Relaxed structures from a DFT study of these cases:
- a 2-atom Ru cluster on bare ZrN(100)
- a single Ru adatom on bare ZrN(100)
- a 3-atom Ru cluster on bare ZrN(100)
- a 4-atom Ru cluster on bare ZrN(100)
- a 5-atom Ru cluster on bare ZrN(100)
- a 6-atom Ru cluster on bare ZrN(100)

They can include metastable forms and reference structures, such as a clean host or a free molecule. Learned potentials proposed many of the starting structures, and made any amorphous part.

A slab (N52Ru4Zr52), relaxed in RPBE with the first 52 atoms held:
108
Lattice="11.6696 0 0 0 11.6696 0 0 0 25.4" pbc="T T F"
N 0 0 2
Zr 2.244 0.449 2
N 4.488 0.898 2
Zr 6.732 1.346 2
N 8.977 1.795 2
Zr 11.221 2.244 2
N 1.795 2.693 2
Zr 4.04 3.142 2
N 6.284 3.591 2
Zr 8.528 4.04 2
N 10.772 4.488 2
Zr 1.346 4.937 2
N 3.591 5.386 2
Zr 5.835 5.835 2
N 8.079 6.284 2
Zr 10.323 6.732 2
N 0.898 7.181 2
Zr 3.142 7.63 2
N 5.386 8.079 2
Zr 7.63 8.528 2
N 9.874 8.977 2
Zr 0.449 9.425 2
N 2.693 9.874 2
Zr 4.937 10.323 2
N 7.181 10.772 2
Zr 9.425 11.221 2
Zr 0 0 4.289
N 2.244 0.449 4.289
Zr 4.488 0.898 4.289
N 6.732 1.346 4.289
Zr 8.977 1.795 4.289
N 11.221 2.244 4.289
Zr 1.795 2.693 4.289
N 4.04 3.142 4.289
Zr 6.284 3.591 4.289
N 8.528 4.04 4.289
Zr 10.772 4.488 4.289
N 1.346 4.937 4.289
Zr 3.591 5.386 4.289
N 5.835 5.835 4.289
Zr 8.079 6.284 4.289
N 10.323 6.732 4.289
Zr 0.898 7.181 4.289
N 3.142 7.63 4.289
Zr 5.386 8.079 4.289
N 7.63 8.528 4.289
Zr 9.874 8.977 4.289
N 0.449 9.425 4.289
Zr 2.693 9.874 4.289
N 4.937 10.323 4.289
Zr 7.181 10.772 4.289
N 9.425 11.221 4.289
Zr 2.248 0.445 6.619
Zr 6.735 1.341 6.583
Zr 11.244 2.231 6.625
Zr 4.037 3.13 6.577
Zr 8.544 4.047 6.615
Zr 1.339 4.92 6.595
Zr 5.842 5.852 6.595
Zr 10.307 6.725 6.615
Zr 3.144 7.642 6.577
Zr 7.607 8.541 6.625
Zr 0.446 9.431 6.583
Zr 4.933 10.327 6.619
Zr 9.425 11.221 6.598
N 4.498 0.907 6.679
N 8.982 1.796 6.695
N 1.805 2.693 6.677
N 6.288 3.595 6.658
N 10.777 4.481 6.674
N 3.591 5.386 6.651
N 8.074 6.291 6.674
N 0.893 7.177 6.658
N 5.376 8.079 6.677
N 9.868 8.976 6.695
N 2.683 9.865 6.679
N 7.184 10.784 6.682
N 11.667 11.658 6.682
N 2.265 0.435 8.751
N 11.206 2.261 8.788
Zr 6.298 3.617 8.822
Zr 3.591 5.386 8.814
Zr 0.884 7.155 8.822
N 7.644 8.511 8.788
N 4.916 10.337 8.751
N 6.76 1.382 8.946
Zr 8.983 1.819 8.912
N 4.067 3.17 8.937
Zr 10.775 4.502 8.909
Zr 8.075 6.27 8.909
N 3.114 7.603 8.937
Zr 9.867 8.953 8.913
N 0.422 9.39 8.947
N 9.425 11.221 8.913
Zr 4.513 0.939 9.017
Zr 1.818 2.713 9.011
N 8.527 4.049 8.997
N 1.363 4.943 8.955
N 5.819 5.83 8.955
N 10.324 6.723 8.997
Zr 5.363 8.059 9.011
Zr 2.669 9.833 9.018
Zr 7.186 10.795 9.014
Zr 11.665 11.647 9.014
Ru 2.376 0.356 10.704
Ru 11.644 1.963 10.713
Ru 7.206 8.81 10.713
Ru 4.807 10.415 10.704

A slab (N52Ru4Zr52), relaxed in PBEsol with the first 52 atoms held:
108
Lattice="11.6696 0 0 0 11.6696 0 0 0 25.4" pbc="T T F"
N 0 0 2
Zr 2.244 0.449 2
N 4.488 0.898 2
Zr 6.732 1.346 2
N 8.977 1.795 2
Zr 11.221 2.244 2
N 1.795 2.693 2
Zr 4.04 3.142 2
N 6.284 3.591 2
Zr 8.528 4.04 2
N 10.772 4.488 2
Zr 1.346 4.937 2
N 3.591 5.386 2
Zr 5.835 5.835 2
N 8.079 6.284 2
Zr 10.323 6.732 2
N 0.898 7.181 2
Zr 3.142 7.63 2
N 5.386 8.079 2
Zr 7.63 8.528 2
N 9.874 8.977 2
Zr 0.449 9.425 2
N 2.693 9.874 2
Zr 4.937 10.323 2
N 7.181 10.772 2
Zr 9.425 11.221 2
Zr 0 0 4.289
N 2.244 0.449 4.289
Zr 4.488 0.898 4.289
N 6.732 1.346 4.289
Zr 8.977 1.795 4.289
N 11.221 2.244 4.289
Zr 1.795 2.693 4.289
N 4.04 3.142 4.289
Zr 6.284 3.591 4.289
N 8.528 4.04 4.289
Zr 10.772 4.488 4.289
N 1.346 4.937 4.289
Zr 3.591 5.386 4.289
N 5.835 5.835 4.289
Zr 8.079 6.284 4.289
N 10.323 6.732 4.289
Zr 0.898 7.181 4.289
N 3.142 7.63 4.289
Zr 5.386 8.079 4.289
N 7.63 8.528 4.289
Zr 9.874 8.977 4.289
N 0.449 9.425 4.289
Zr 2.693 9.874 4.289
N 4.937 10.323 4.289
Zr 7.181 10.772 4.289
N 9.425 11.221 4.289
Zr 6.738 1.344 6.531
Zr 4.04 3.134 6.525
Zr 1.338 4.92 6.539
Zr 5.844 5.851 6.539
Zr 3.142 7.638 6.525
Zr 0.444 9.428 6.531
Zr 9.425 11.221 6.542
Zr 2.248 0.446 6.565
N 4.5 0.91 6.609
N 8.984 1.797 6.628
Zr 11.243 2.233 6.581
N 1.806 2.696 6.611
N 6.29 3.598 6.596
Zr 8.545 4.048 6.559
N 10.777 4.483 6.613
N 3.591 5.386 6.59
N 8.074 6.289 6.613
Zr 10.306 6.723 6.559
N 0.891 7.174 6.596
N 5.376 8.076 6.611
Zr 7.609 8.539 6.581
N 9.867 8.975 6.628
N 2.682 9.862 6.609
Zr 4.934 10.326 6.565
N 7.186 10.784 6.615
N 11.665 11.657 6.615
N 2.279 0.426 8.653
N 11.204 2.264 8.727
Zr 6.299 3.617 8.725
Zr 3.591 5.386 8.719
Zr 0.883 7.155 8.725
N 7.647 8.508 8.726
N 4.903 10.346 8.653
N 6.762 1.389 8.835
Zr 8.982 1.818 8.797
N 4.072 3.175 8.828
Zr 10.777 4.503 8.796
N 1.363 4.94 8.842
N 5.818 5.832 8.843
Zr 8.074 6.269 8.796
N 3.109 7.598 8.828
Zr 9.869 8.954 8.797
N 0.419 9.383 8.835
N 9.425 11.221 8.809
Zr 4.522 0.952 8.883
Zr 1.833 2.719 8.88
N 8.531 4.05 8.883
N 10.32 6.722 8.883
Zr 5.348 8.053 8.88
Zr 2.659 9.821 8.883
Zr 7.188 10.81 8.883
Zr 11.663 11.631 8.883
Ru 2.393 0.346 10.551
Ru 0.087 1.891 10.571
Ru 7.099 8.878 10.571
Ru 4.788 10.426 10.551

A slab (N52Ru4Zr52, net moment 2.2 μB), relaxed in RPBE with the first 52 atoms held:
108
Lattice="11.6696 0 0 0 11.6696 0 0 0 25.4" pbc="T T F"
N 0 0 2
Zr 2.244 0.449 2
N 4.488 0.898 2
Zr 6.732 1.346 2
N 8.977 1.795 2
Zr 11.221 2.244 2
N 1.795 2.693 2
Zr 4.04 3.142 2
N 6.284 3.591 2
Zr 8.528 4.04 2
N 10.772 4.488 2
Zr 1.346 4.937 2
N 3.591 5.386 2
Zr 5.835 5.835 2
N 8.079 6.284 2
Zr 10.323 6.732 2
N 0.898 7.181 2
Zr 3.142 7.63 2
N 5.386 8.079 2
Zr 7.63 8.528 2
N 9.874 8.977 2
Zr 0.449 9.425 2
N 2.693 9.874 2
Zr 4.937 10.323 2
N 7.181 10.772 2
Zr 9.425 11.221 2
Zr 0 0 4.289
N 2.244 0.449 4.289
Zr 4.488 0.898 4.289
N 6.732 1.346 4.289
Zr 8.977 1.795 4.289
N 11.221 2.244 4.289
Zr 1.795 2.693 4.289
N 4.04 3.142 4.289
Zr 6.284 3.591 4.289
N 8.528 4.04 4.289
Zr 10.772 4.488 4.289
N 1.346 4.937 4.289
Zr 3.591 5.386 4.289
N 5.835 5.835 4.289
Zr 8.079 6.284 4.289
N 10.323 6.732 4.289
Zr 0.898 7.181 4.289
N 3.142 7.63 4.289
Zr 5.386 8.079 4.289
N 7.63 8.528 4.289
Zr 9.874 8.977 4.289
N 0.449 9.425 4.289
Zr 2.693 9.874 4.289
N 4.937 10.323 4.289
Zr 7.181 10.772 4.289
N 9.425 11.221 4.289
N 0.006 0.012 6.64
Zr 2.248 0.454 6.603
Zr 6.731 1.346 6.581
Zr 11.221 2.248 6.606
Zr 4.04 3.145 6.639
N 6.285 3.58 6.631
Zr 8.525 4.041 6.639
Zr 1.351 4.935 6.605
Zr 5.837 5.824 6.649
Zr 10.314 6.73 6.601
N 0.897 7.178 6.649
Zr 3.15 7.626 6.598
Zr 7.627 8.517 6.596
N 9.866 8.976 6.635
Zr 0.448 9.431 6.625
N 2.695 9.873 6.648
Zr 4.933 10.322 6.611
Zr 9.43 11.229 6.612
N 4.489 0.892 6.701
N 8.979 1.795 6.702
N 1.791 2.694 6.696
N 10.777 4.492 6.695
N 3.584 5.39 6.687
N 8.081 6.288 6.686
N 5.386 8.078 6.694
N 7.181 10.768 6.658
N 3.994 3.135 8.774
N 8.573 4.052 8.775
N 5.83 5.857 8.776
Zr 0.882 7.214 8.83
Zr 9.892 8.999 8.826
Zr 2.677 9.873 8.838
Zr 7.193 10.764 8.835
Zr 11.668 11.651 8.832
N 2.232 0.436 8.947
N 6.748 1.277 8.852
Zr 1.797 2.682 8.94
Zr 10.775 4.496 8.941
Zr 4.481 0.886 8.982
Zr 8.986 1.793 8.98
N 11.239 2.239 8.951
Zr 6.3 3.505 8.961
N 1.327 4.957 8.96
Zr 3.562 5.42 9.015
Zr 8.092 6.327 9.012
N 10.328 6.758 8.954
N 3.123 7.64 8.953
Zr 5.379 8.097 8.952
N 7.643 8.541 8.951
N 0.451 9.434 9.019
N 4.936 10.332 9.014
N 9.421 11.234 9.014
Ru 4.346 3.251 10.742
Ru 8.197 4.029 10.743
Ru 5.889 5.54 10.766
Ru 6.263 3.671 12.257

A slab (N52Ru4Zr52, net moment 1.2 μB), relaxed in PBEsol with the first 52 atoms held:
108
Lattice="11.6696 0 0 0 11.6696 0 0 0 25.4" pbc="T T F"
N 0 0 2
Zr 2.244 0.449 2
N 4.488 0.898 2
Zr 6.732 1.346 2
N 8.977 1.795 2
Zr 11.221 2.244 2
N 1.795 2.693 2
Zr 4.04 3.142 2
N 6.284 3.591 2
Zr 8.528 4.04 2
N 10.772 4.488 2
Zr 1.346 4.937 2
N 3.591 5.386 2
Zr 5.835 5.835 2
N 8.079 6.284 2
Zr 10.323 6.732 2
N 0.898 7.181 2
Zr 3.142 7.63 2
N 5.386 8.079 2
Zr 7.63 8.528 2
N 9.874 8.977 2
Zr 0.449 9.425 2
N 2.693 9.874 2
Zr 4.937 10.323 2
N 7.181 10.772 2
Zr 9.425 11.221 2
Zr 0 0 4.289
N 2.244 0.449 4.289
Zr 4.488 0.898 4.289
N 6.732 1.346 4.289
Zr 8.977 1.795 4.289
N 11.221 2.244 4.289
Zr 1.795 2.693 4.289
N 4.04 3.142 4.289
Zr 6.284 3.591 4.289
N 8.528 4.04 4.289
Zr 10.772 4.488 4.289
N 1.346 4.937 4.289
Zr 3.591 5.386 4.289
N 5.835 5.835 4.289
Zr 8.079 6.284 4.289
N 10.323 6.732 4.289
Zr 0.898 7.181 4.289
N 3.142 7.63 4.289
Zr 5.386 8.079 4.289
N 7.63 8.528 4.289
Zr 9.874 8.977 4.289
N 0.449 9.425 4.289
Zr 2.693 9.874 4.289
N 4.937 10.323 4.289
Zr 7.181 10.772 4.289
N 9.425 11.221 4.289
Zr 2.249 0.457 6.547
Zr 6.73 1.347 6.529
Zr 10.314 6.728 6.545
Zr 3.151 7.627 6.543
Zr 7.625 8.517 6.541
N 0.005 0.009 6.585
N 4.488 0.89 6.632
N 8.98 1.793 6.633
Zr 11.22 2.25 6.551
N 1.789 2.695 6.629
Zr 4.039 3.145 6.58
N 6.285 3.579 6.564
Zr 8.527 4.04 6.58
N 10.778 4.492 6.627
Zr 1.35 4.934 6.55
N 3.583 5.393 6.619
Zr 5.838 5.822 6.593
N 8.083 6.291 6.618
N 0.897 7.181 6.591
N 5.386 8.079 6.627
N 9.868 8.977 6.581
Zr 0.449 9.432 6.553
N 2.695 9.874 6.59
Zr 4.935 10.321 6.555
N 7.182 10.767 6.595
Zr 9.427 11.229 6.552
N 3.987 3.133 8.681
N 8.58 4.051 8.681
N 5.83 5.857 8.691
Zr 0.883 7.211 8.729
Zr 9.888 8.996 8.726
Zr 2.68 9.874 8.735
Zr 7.191 10.766 8.735
Zr -0.001 11.659 8.731
N 2.228 0.434 8.838
N 6.749 1.268 8.767
N 11.241 2.234 8.842
Zr 1.797 2.684 8.827
Zr 6.303 3.493 8.838
Zr 10.774 4.495 8.827
N 1.325 4.963 8.845
N 10.33 6.764 8.839
N 3.12 7.645 8.842
Zr 5.38 8.097 8.834
N 7.647 8.543 8.842
Zr 4.485 0.887 8.855
Zr 8.981 1.79 8.854
Zr 3.556 5.429 8.888
Zr 8.096 6.335 8.885
N 0.45 9.437 8.884
N 4.933 10.333 8.888
N 9.425 11.233 8.884
Ru 4.365 3.287 10.579
Ru 8.169 4.056 10.579
Ru 5.894 5.518 10.613
Ru 6.272 3.637 12.02

A slab (N52Ru5Zr52), relaxed in r2SCAN+rVV10 with the first 52 atoms held:
109
Lattice="11.6696 0 0 0 11.6696 0 0 0 25.4" pbc="T T F"
N 0 0 2
Zr 2.244 0.449 2
N 4.488 0.898 2
Zr 6.732 1.346 2
N 8.977 1.795 2
Zr 11.221 2.244 2
N 1.795 2.693 2
Zr 4.04 3.142 2
N 6.284 3.591 2
Zr 8.528 4.04 2
N 10.772 4.488 2
Zr 1.346 4.937 2
N 3.591 5.386 2
Zr 5.835 5.835 2
N 8.079 6.284 2
Zr 10.323 6.732 2
N 0.898 7.181 2
Zr 3.142 7.63 2
N 5.386 8.079 2
Zr 7.63 8.528 2
N 9.874 8.977 2
Zr 0.449 9.425 2
N 2.693 9.874 2
Zr 4.937 10.323 2
N 7.181 10.772 2
Zr 9.425 11.221 2
Zr 0 0 4.289
N 2.244 0.449 4.289
Zr 4.488 0.898 4.289
N 6.732 1.346 4.289
Zr 8.977 1.795 4.289
N 11.221 2.244 4.289
Zr 1.795 2.693 4.289
N 4.04 3.142 4.289
Zr 6.284 3.591 4.289
N 8.528 4.04 4.289
Zr 10.772 4.488 4.289
N 1.346 4.937 4.289
Zr 3.591 5.386 4.289
N 5.835 5.835 4.289
Zr 8.079 6.284 4.289
N 10.323 6.732 4.289
Zr 0.898 7.181 4.289
N 3.142 7.63 4.289
Zr 5.386 8.079 4.289
N 7.63 8.528 4.289
Zr 9.874 8.977 4.289
N 0.449 9.425 4.289
Zr 2.693 9.874 4.289
N 4.937 10.323 4.289
Zr 7.181 10.772 4.289
N 9.425 11.221 4.289
Zr 11.206 2.239 6.548
Zr 4.061 3.133 6.541
Zr 1.325 4.946 6.541
Zr 5.849 5.84 6.548
Zr 2.257 0.425 6.559
Zr 6.737 1.352 6.575
Zr 8.528 4.039 6.574
Zr 10.319 6.727 6.575
Zr 3.129 7.653 6.56
Zr 7.633 8.528 6.555
Zr 0.449 9.406 6.589
Zr 4.937 10.342 6.589
Zr 9.423 11.22 6.555
N 4.484 0.907 6.651
N 8.989 1.788 6.657
N 1.798 2.689 6.652
N 6.276 3.605 6.654
N 10.78 4.474 6.654
N 3.588 5.389 6.652
N 8.067 6.291 6.657
N 0.902 7.172 6.651
N 5.382 8.082 6.69
N 9.868 8.979 6.652
N 2.693 9.874 6.688
N 7.188 10.77 6.652
N 0.004 11.666 6.69
N 6.744 1.37 8.677
N 8.528 4.039 8.668
N 10.311 6.709 8.677
N 0.481 9.442 8.719
N 4.905 10.306 8.72
Zr 1.8 2.692 8.775
Zr 3.586 5.386 8.775
N 7.622 8.537 8.839
N 9.434 11.212 8.839
N 2.244 0.468 8.854
N 11.25 2.213 8.885
N 4.021 3.165 8.863
N 1.365 4.914 8.863
N 5.806 5.866 8.885
N 3.142 7.61 8.854
Zr 5.374 8.091 8.879
Zr 0.012 11.658 8.879
Zr 4.484 0.926 8.958
Zr 8.992 1.795 8.973
Zr 6.272 3.611 8.974
Zr 10.783 4.467 8.974
Zr 8.063 6.284 8.973
Zr 0.902 7.153 8.958
Zr 9.873 8.965 8.954
Zr 2.693 9.874 8.975
Zr 7.183 10.783 8.954
Ru 6.817 1.501 10.62
Ru 8.528 4.039 10.613
Ru 10.239 6.578 10.62
Ru 0.182 9.007 10.622
Ru 5.206 10.742 10.622

A slab (N52Ru5Zr52, net moment 2.6 μB), relaxed in r2SCAN+rVV10 with the first 52 atoms held:
109
Lattice="11.6696 0 0 0 11.6696 0 0 0 25.4" pbc="T T F"
N 0 0 2
Zr 2.244 0.449 2
N 4.488 0.898 2
Zr 6.732 1.346 2
N 8.977 1.795 2
Zr 11.221 2.244 2
N 1.795 2.693 2
Zr 4.04 3.142 2
N 6.284 3.591 2
Zr 8.528 4.04 2
N 10.772 4.488 2
Zr 1.346 4.937 2
N 3.591 5.386 2
Zr 5.835 5.835 2
N 8.079 6.284 2
Zr 10.323 6.732 2
N 0.898 7.181 2
Zr 3.142 7.63 2
N 5.386 8.079 2
Zr 7.63 8.528 2
N 9.874 8.977 2
Zr 0.449 9.425 2
N 2.693 9.874 2
Zr 4.937 10.323 2
N 7.181 10.772 2
Zr 9.425 11.221 2
Zr 0 0 4.289
N 2.244 0.449 4.289
Zr 4.488 0.898 4.289
N 6.732 1.346 4.289
Zr 8.977 1.795 4.289
N 11.221 2.244 4.289
Zr 1.795 2.693 4.289
N 4.04 3.142 4.289
Zr 6.284 3.591 4.289
N 8.528 4.04 4.289
Zr 10.772 4.488 4.289
N 1.346 4.937 4.289
Zr 3.591 5.386 4.289
N 5.835 5.835 4.289
Zr 8.079 6.284 4.289
N 10.323 6.732 4.289
Zr 0.898 7.181 4.289
N 3.142 7.63 4.289
Zr 5.386 8.079 4.289
N 7.63 8.528 4.289
Zr 9.874 8.977 4.289
N 0.449 9.425 4.289
Zr 2.693 9.874 4.289
N 4.937 10.323 4.289
Zr 7.181 10.772 4.289
N 9.425 11.221 4.289
Zr 2.25 0.449 6.569
Zr 6.725 1.355 6.562
N 8.979 1.805 6.624
Zr 11.229 2.251 6.562
Zr 4.04 3.134 6.587
Zr 8.528 4.045 6.569
Zr 1.338 4.937 6.587
N 3.591 5.386 6.555
Zr 5.843 5.835 6.587
Zr 10.323 6.727 6.569
Zr 3.142 7.638 6.587
Zr 7.622 8.521 6.562
N 9.872 8.967 6.624
Zr 0.456 9.417 6.562
Zr 4.931 10.323 6.569
N 7.172 10.774 6.624
Zr 9.425 11.221 6.594
N 0.009 11.668 6.624
N 4.49 0.892 6.679
N 1.793 2.684 6.659
N 6.292 3.588 6.659
N 10.766 4.486 6.68
N 8.085 6.285 6.68
N 0.889 7.184 6.659
N 5.389 8.088 6.659
N 2.691 9.88 6.68
N 4.049 3.1 8.704
N 1.305 4.927 8.704
N 5.877 5.845 8.704
N 3.132 7.672 8.704
Zr 8.989 1.772 8.781
Zr 3.591 5.386 8.817
Zr 9.862 9 8.781
Zr 7.205 10.784 8.781
Zr 11.646 11.657 8.781
N 2.233 0.431 8.884
Zr 4.492 0.911 8.91
N 6.749 1.346 8.877
N 11.22 2.227 8.877
N 8.546 4.029 8.884
Zr 10.785 4.485 8.91
Zr 8.066 6.287 8.91
N 10.305 6.743 8.884
N 7.63 8.544 8.877
N 0.432 9.426 8.877
Zr 2.689 9.861 8.91
N 4.948 10.341 8.884
Zr 1.781 2.668 8.961
Zr 6.308 3.576 8.961
Zr 0.873 7.196 8.961
Zr 5.401 8.103 8.961
N 9.425 11.221 8.952
Ru 3.971 3.529 10.684
Ru 1.734 5.005 10.684
Ru 5.448 5.766 10.684
Ru 3.21 7.243 10.684
Ru 3.591 5.386 12.288

A slab (N52Ru5Zr52), relaxed in RPBE with the first 52 atoms held:
109
Lattice="11.6696 0 0 0 11.6696 0 0 0 25.4" pbc="T T F"
N 0 0 2
Zr 2.244 0.449 2
N 4.488 0.898 2
Zr 6.732 1.346 2
N 8.977 1.795 2
Zr 11.221 2.244 2
N 1.795 2.693 2
Zr 4.04 3.142 2
N 6.284 3.591 2
Zr 8.528 4.04 2
N 10.772 4.488 2
Zr 1.346 4.937 2
N 3.591 5.386 2
Zr 5.835 5.835 2
N 8.079 6.284 2
Zr 10.323 6.732 2
N 0.898 7.181 2
Zr 3.142 7.63 2
N 5.386 8.079 2
Zr 7.63 8.528 2
N 9.874 8.977 2
Zr 0.449 9.425 2
N 2.693 9.874 2
Zr 4.937 10.323 2
N 7.181 10.772 2
Zr 9.425 11.221 2
Zr 0 0 4.289
N 2.244 0.449 4.289
Zr 4.488 0.898 4.289
N 6.732 1.346 4.289
Zr 8.977 1.795 4.289
N 11.221 2.244 4.289
Zr 1.795 2.693 4.289
N 4.04 3.142 4.289
Zr 6.284 3.591 4.289
N 8.528 4.04 4.289
Zr 10.772 4.488 4.289
N 1.346 4.937 4.289
Zr 3.591 5.386 4.289
N 5.835 5.835 4.289
Zr 8.079 6.284 4.289
N 10.323 6.732 4.289
Zr 0.898 7.181 4.289
N 3.142 7.63 4.289
Zr 5.386 8.079 4.289
N 7.63 8.528 4.289
Zr 9.874 8.977 4.289
N 0.449 9.425 4.289
Zr 2.693 9.874 4.289
N 4.937 10.323 4.289
Zr 7.181 10.772 4.289
N 9.425 11.221 4.289
Zr 2.256 0.428 6.592
Zr 6.736 1.353 6.611
Zr 11.208 2.24 6.578
Zr 4.058 3.134 6.572
Zr 8.528 4.039 6.609
Zr 1.328 4.945 6.572
Zr 5.847 5.839 6.578
Zr 10.319 6.726 6.611
Zr 3.13 7.651 6.592
Zr 7.633 8.529 6.584
Zr 0.447 9.404 6.625
Zr 4.939 10.344 6.626
Zr 9.423 11.22 6.584
N 4.486 0.906 6.682
N 8.986 1.79 6.689
N 1.797 2.69 6.666
N 6.279 3.602 6.684
N 10.777 4.477 6.684
N 3.589 5.389 6.665
N 8.069 6.29 6.688
N 0.9 7.173 6.682
N 5.383 8.084 6.713
N 9.868 8.977 6.684
N 2.693 9.874 6.713
N 7.187 10.771 6.684
N 0.003 11.665 6.713
N 6.744 1.371 8.746
N 8.528 4.04 8.737
N 10.312 6.709 8.746
Zr 1.8 2.693 8.814
Zr 3.586 5.386 8.814
N 0.48 9.443 8.791
N 4.906 10.306 8.791
N 2.242 0.467 8.931
N 4.019 3.165 8.935
N 1.367 4.914 8.935
N 3.144 7.612 8.931
Zr 5.373 8.084 8.919
N 7.621 8.538 8.907
N 9.434 11.211 8.907
Zr 0.013 11.665 8.919
Zr 4.476 0.93 9.012
Zr 9.001 1.791 9.02
N 11.25 2.214 8.959
Zr 6.262 3.617 9.022
Zr 10.794 4.462 9.022
N 5.805 5.865 8.958
Zr 8.055 6.288 9.02
Zr 0.91 7.149 9.012
Zr 9.87 8.97 9.006
Zr 2.693 9.874 9.014
Zr 7.186 10.78 9.006
Ru 6.815 1.499 10.705
Ru 8.527 4.039 10.696
Ru 10.241 6.581 10.705
Ru 0.187 9.016 10.717
Ru 5.198 10.732 10.717

A slab (N52Ru5Zr52), relaxed in PBEsol with the first 52 atoms held:
109
Lattice="11.6696 0 0 0 11.6696 0 0 0 25.4" pbc="T T F"
N 0 0 2
Zr 2.244 0.449 2
N 4.488 0.898 2
Zr 6.732 1.346 2
N 8.977 1.795 2
Zr 11.221 2.244 2
N 1.795 2.693 2
Zr 4.04 3.142 2
N 6.284 3.591 2
Zr 8.528 4.04 2
N 10.772 4.488 2
Zr 1.346 4.937 2
N 3.591 5.386 2
Zr 5.835 5.835 2
N 8.079 6.284 2
Zr 10.323 6.732 2
N 0.898 7.181 2
Zr 3.142 7.63 2
N 5.386 8.079 2
Zr 7.63 8.528 2
N 9.874 8.977 2
Zr 0.449 9.425 2
N 2.693 9.874 2
Zr 4.937 10.323 2
N 7.181 10.772 2
Zr 9.425 11.221 2
Zr 0 0 4.289
N 2.244 0.449 4.289
Zr 4.488 0.898 4.289
N 6.732 1.346 4.289
Zr 8.977 1.795 4.289
N 11.221 2.244 4.289
Zr 1.795 2.693 4.289
N 4.04 3.142 4.289
Zr 6.284 3.591 4.289
N 8.528 4.04 4.289
Zr 10.772 4.488 4.289
N 1.346 4.937 4.289
Zr 3.591 5.386 4.289
N 5.835 5.835 4.289
Zr 8.079 6.284 4.289
N 10.323 6.732 4.289
Zr 0.898 7.181 4.289
N 3.142 7.63 4.289
Zr 5.386 8.079 4.289
N 7.63 8.528 4.289
Zr 9.874 8.977 4.289
N 0.449 9.425 4.289
Zr 2.693 9.874 4.289
N 4.937 10.323 4.289
Zr 7.181 10.772 4.289
N 9.425 11.221 4.289
Zr 2.256 0.428 6.542
Zr 11.213 2.238 6.531
Zr 4.056 3.135 6.523
Zr 1.33 4.944 6.524
Zr 5.843 5.841 6.531
Zr 3.13 7.651 6.542
Zr 7.631 8.528 6.532
Zr 9.425 11.22 6.532
N 4.484 0.906 6.615
Zr 6.735 1.352 6.561
N 8.989 1.789 6.621
N 1.799 2.689 6.601
N 6.276 3.604 6.617
Zr 8.528 4.04 6.559
N 10.78 4.475 6.617
N 3.587 5.39 6.601
N 8.067 6.29 6.621
Zr 10.321 6.728 6.562
N 0.902 7.173 6.615
N 5.381 8.085 6.641
N 9.869 8.979 6.616
Zr 0.449 9.405 6.584
N 2.693 9.874 6.647
Zr 4.937 10.344 6.584
N 7.187 10.77 6.616
N 0.005 11.664 6.64
N 8.528 4.04 8.642
N 6.753 1.385 8.65
Zr 1.8 2.693 8.721
Zr 3.586 5.386 8.721
N 10.303 6.694 8.65
N 0.48 9.446 8.727
N 4.906 10.303 8.726
Zr 0.012 -0.001 8.8
N 2.242 0.466 8.831
N 11.253 2.214 8.847
N 4.019 3.17 8.827
N 1.367 4.91 8.827
N 5.803 5.865 8.847
N 3.144 7.613 8.831
Zr 5.374 8.08 8.801
N 7.617 8.539 8.804
N 9.438 11.21 8.803
Zr 4.47 0.943 8.885
Zr 9.01 1.79 8.894
Zr 6.257 3.627 8.894
Zr 10.799 4.452 8.894
Zr 8.045 6.29 8.894
Zr 0.916 7.136 8.885
Zr 9.857 8.969 8.88
Zr 2.693 9.874 8.879
Zr 7.199 10.78 8.88
Ru 8.528 4.04 10.546
Ru 6.818 1.502 10.553
Ru 10.236 6.574 10.554
Ru 0.123 8.908 10.574
Ru 5.262 10.838 10.574
